Relaxed crystal structures

MgCdTeSe (R3m), relaxed in r2SCAN+rVV10:
{"group": "R3m", "cell": {"a": 4.409, "c": 21.656}, "sites": [["Mg", "3a", 0, 0, 0], ["Cd", "3a", 0, 0, 0.4864], ["Te", "3a", 0, 0, 0.8709], ["Se", "3a", 0, 0, 0.364]]}

MgCdTeS (R3m), relaxed in r2SCAN+rVV10:
{"group": "R3m", "cell": {"a": 4.298, "c": 21.335}, "sites": [["Mg", "3a", 0, 0, 0], ["Cd", "3a", 0, 0, 0.4795], ["Te", "3a", 0, 0, 0.869], ["S", "3a", 0, 0, 0.3605]]}

MgHgTeSe (R3m), relaxed in r2SCAN+rVV10:
{"group": "R3m", "cell": {"a": 4.428, "c": 21.539}, "sites": [["Mg", "3a", 0, 0, 0], ["Hg", "3a", 0, 0, 0.4857], ["Te", "3a", 0, 0, 0.8695], ["Se", "3a", 0, 0, 0.3613]]}
